Relaxed surfaces of BiCu7O12 (Im-3)

Miller indices refer to the conventional cell with roughly a = 7.4 Å. A slab's termination, or an adsorbate's site, needn't be the most stable one. Unless it was free, the lattice is the bulk crystal's, which may come from another functional.

A (100) slab (2 Bi, 14 Cu and 24 O atoms), relaxed in r2SCAN:
40
Lattice="7.272 0 0 0 7.272 0 0 0 21.732" pbc="T T F"
O 2.947 3.501 7.406
O 4.325 3.771 7.406
O 0.043 2.318 7.64
Cu 5.553 2.386 7.587
Cu 1.719 4.886 7.587
O 7.229 4.954 7.64
Cu 0 3.636 8.946
O 4.935 1.324 9.023
O 2.337 5.949 9.023
Bi 0 0 9.088
Cu 3.636 0 9.081
O 2.259 1.194 9.086
O 5.013 6.078 9.086
Cu 3.636 3.636 9.192
O 0.001 2.235 10.186
O 7.271 5.037 10.186
O 2.407 3.587 10.537
O 4.865 3.685 10.537
Cu 1.826 1.77 10.851
Cu 5.462 1.866 10.882
Cu 1.81 5.406 10.882
Cu 5.446 5.502 10.851
O 6.043 0.049 11.196
O 1.229 7.223 11.196
O 3.637 1.401 11.547
O 3.635 5.871 11.547
Cu 0 0 12.541
O 5.895 2.442 12.648
Bi 3.636 3.636 12.645
O 1.377 4.83 12.648
O 1.299 2.312 12.71
Cu 0 3.636 12.653
O 5.973 4.96 12.71
Cu 3.636 0 12.787
Cu 1.917 1.249 14.146
O 3.679 1.318 14.093
O 3.593 5.954 14.093
Cu 5.355 6.023 14.146
O 6.583 0.135 14.326
O 0.689 7.137 14.326

A (100) slab with Cl added as an adsorbate (2 Bi, 1 Cl, 14 Cu and 24 O atoms, net moment 1 μB), relaxed in r2SCAN with the first 22 atoms held:
41
Lattice="7.272 0 0 0 7.272 0 0 0 21.732" pbc="T T F"
O 2.947 3.501 6.156
O 4.325 3.771 6.156
Cu 5.553 2.386 6.337
Cu 1.719 4.886 6.337
O 0.043 2.318 6.39
O 7.229 4.954 6.39
Cu 0 3.636 7.696
Bi 0 0 7.838
Cu 3.636 0 7.831
O 2.259 1.194 7.836
O 4.935 1.324 7.773
O 2.337 5.949 7.773
O 5.013 6.078 7.836
Cu 3.636 3.636 7.942
O 0.001 2.235 8.936
O 7.271 5.037 8.936
O 2.407 3.587 9.287
O 4.865 3.685 9.287
Cu 1.826 1.77 9.601
Cu 5.462 1.866 9.632
Cu 1.81 5.406 9.632
Cu 5.446 5.502 9.601
O 1.249 7.23 9.899
O 6.066 0.045 9.963
O 3.622 1.43 10.301
O 3.633 5.93 10.321
Cu 0.081 0.028 11.268
O 1.214 2.302 11.393
O 5.83 2.437 11.421
Cu 7.227 3.654 11.407
O 1.296 4.87 11.376
O 5.922 4.943 11.448
Bi 3.748 3.474 11.46
Cu 3.553 0.052 11.575
O 3.352 1.391 12.809
Cu 5.441 6.015 12.892
O 3.682 6.082 12.9
O 0.874 7.229 13.008
O 6.763 0.12 13.06
Cu 1.605 1.788 13.209
Cl 0.599 3.273 14.364

A (100) slab with Cl added as an adsorbate (2 Bi, 1 Cl, 14 Cu and 24 O atoms, net moment 1 μB), relaxed in r2SCAN with the first 22 atoms held:
41
Lattice="7.272 0 0 0 7.272 0 0 0 21.732" pbc="T T F"
O 2.947 3.501 6.156
O 4.325 3.771 6.156
Cu 5.553 2.386 6.337
Cu 1.719 4.886 6.337
O 0.043 2.318 6.39
O 7.229 4.954 6.39
Cu 0 3.636 7.696
Bi 0 0 7.838
Cu 3.636 0 7.831
O 2.259 1.194 7.836
O 4.935 1.324 7.773
O 2.337 5.949 7.773
O 5.013 6.078 7.836
Cu 3.636 3.636 7.942
O 0.001 2.235 8.936
O 7.271 5.037 8.936
O 2.407 3.587 9.287
O 4.865 3.685 9.287
Cu 1.826 1.77 9.601
Cu 5.462 1.866 9.632
Cu 1.81 5.406 9.632
Cu 5.446 5.502 9.601
O 6.032 0.042 9.907
O 1.211 7.22 9.967
O 3.641 1.442 10.283
O 3.657 5.962 10.294
Cu 7.197 7.189 11.277
O 5.876 2.453 11.402
Cu 0.012 3.647 11.423
O 1.378 4.842 11.398
O 6.036 5.004 11.4
O 1.321 2.315 11.456
Bi 3.681 3.445 11.477
Cu 3.697 0.075 11.551
O 3.543 1.469 12.804
O 3.842 6.121 12.849
Cu 1.777 1.224 12.934
O 6.389 0.07 13.01
O 0.49 7.151 13.092
Cu 5.517 5.568 13.172
Cl 6.562 4.108 14.35

A (100) slab with Cl added as an adsorbate (2 Bi, 1 Cl, 14 Cu and 24 O atoms, net moment 1 μB), relaxed in r2SCAN with the first 22 atoms held:
41
Lattice="7.272 0 0 0 7.272 0 0 0 21.732" pbc="T T F"
O 2.947 3.501 6.156
O 4.325 3.771 6.156
Cu 5.553 2.386 6.337
Cu 1.719 4.886 6.337
O 0.043 2.318 6.39
O 7.229 4.954 6.39
Cu 0 3.636 7.696
Bi 0 0 7.838
Cu 3.636 0 7.831
O 2.259 1.194 7.836
O 4.935 1.324 7.773
O 2.337 5.949 7.773
O 5.013 6.078 7.836
Cu 3.636 3.636 7.942
O 0.001 2.235 8.936
O 7.271 5.037 8.936
O 2.407 3.587 9.287
O 4.865 3.685 9.287
Cu 1.826 1.77 9.601
Cu 5.462 1.866 9.632
Cu 1.81 5.406 9.632
Cu 5.446 5.502 9.601
O 1.237 7.22 9.89
O 6.05 0.056 9.985
O 3.617 5.808 10.275
O 3.613 1.354 10.421
Cu 0.086 0.043 11.275
O 1.108 2.228 11.388
O 5.831 2.494 11.414
Cu 7.232 3.649 11.403
O 1.396 4.791 11.405
Bi 3.701 3.862 11.466
O 5.977 5.009 11.497
Cu 3.689 7.141 11.588
Cu 2.08 1.523 12.736
O 3.8 5.722 12.814
Cu 5.553 6.104 13.048
O 0.985 7.159 12.952
O 6.89 0.144 13.13
O 3.836 1.187 13.212
Cl 4.303 0.546 14.722

A (100) slab with Cl added as an adsorbate (2 Bi, 1 Cl, 14 Cu and 24 O atoms, net moment 1 μB), relaxed in r2SCAN with the first 22 atoms held:
41
Lattice="7.272 0 0 0 7.272 0 0 0 21.732" pbc="T T F"
O 2.947 3.501 6.156
O 4.325 3.771 6.156
Cu 5.553 2.386 6.337
Cu 1.719 4.886 6.337
O 0.043 2.318 6.39
O 7.229 4.954 6.39
Cu 0 3.636 7.696
Bi 0 0 7.838
Cu 3.636 0 7.831
O 2.259 1.194 7.836
O 4.935 1.324 7.773
O 2.337 5.949 7.773
O 5.013 6.078 7.836
Cu 3.636 3.636 7.942
O 0.001 2.235 8.936
O 7.271 5.037 8.936
O 2.407 3.587 9.287
O 4.865 3.685 9.287
Cu 1.826 1.77 9.601
Cu 5.462 1.866 9.632
Cu 1.81 5.406 9.632
Cu 5.446 5.502 9.601
O 1.234 7.221 9.906
O 6.047 0.052 9.955
O 3.632 5.818 10.248
O 3.635 1.307 10.309
Cu 0.043 7.255 11.265
O 1.199 2.29 11.438
O 5.861 2.501 11.402
Cu 7.25 3.667 11.436
Bi 3.658 3.795 11.437
O 1.4 4.828 11.41
O 5.944 5.044 11.539
Cu 3.696 7.151 11.529
O 3.71 5.724 12.745
Cu 2.026 1.343 12.814
O 3.765 1.082 12.892
O 0.827 7.139 12.993
O 6.741 0.1 13.065
Cu 5.447 5.976 13.152
Cl 5.092 6.307 15.204

A (100) slab (2 Bi, 14 Cu and 24 O atoms), relaxed in r2SCAN with the first 22 atoms held:
40
Lattice="7.272 0 0 0 7.272 0 0 0 21.732" pbc="T T F"
O 2.947 3.501 6.156
O 4.325 3.771 6.156
Cu 5.553 2.386 6.337
Cu 1.719 4.886 6.337
O 0.043 2.318 6.39
O 7.229 4.954 6.39
Cu 0 3.636 7.696
Bi 0 0 7.838
Cu 3.636 0 7.831
O 2.259 1.194 7.836
O 4.935 1.324 7.773
O 2.337 5.949 7.773
O 5.013 6.078 7.836
Cu 3.636 3.636 7.942
O 0.001 2.235 8.936
O 7.271 5.037 8.936
O 2.407 3.587 9.287
O 4.865 3.685 9.287
Cu 1.826 1.77 9.601
Cu 5.462 1.866 9.632
Cu 1.81 5.406 9.632
Cu 5.446 5.502 9.601
O 6.039 0.051 9.916
O 1.22 7.212 9.966
O 3.647 1.453 10.253
O 3.643 5.959 10.32
Cu 7.216 7.186 11.283
O 5.877 2.458 11.408
Bi 3.602 3.45 11.45
Cu 0.023 3.625 11.413
O 1.412 4.794 11.398
O 6.08 5.006 11.442
Cu 3.606 0.121 11.53
O 1.318 2.272 11.491
O 3.538 1.528 12.778
Cu 5.192 5.915 12.803
Cu 1.818 1.067 12.943
O 6.423 0.085 13.032
O 3.461 6.263 12.959
O 0.517 7.028 13.104
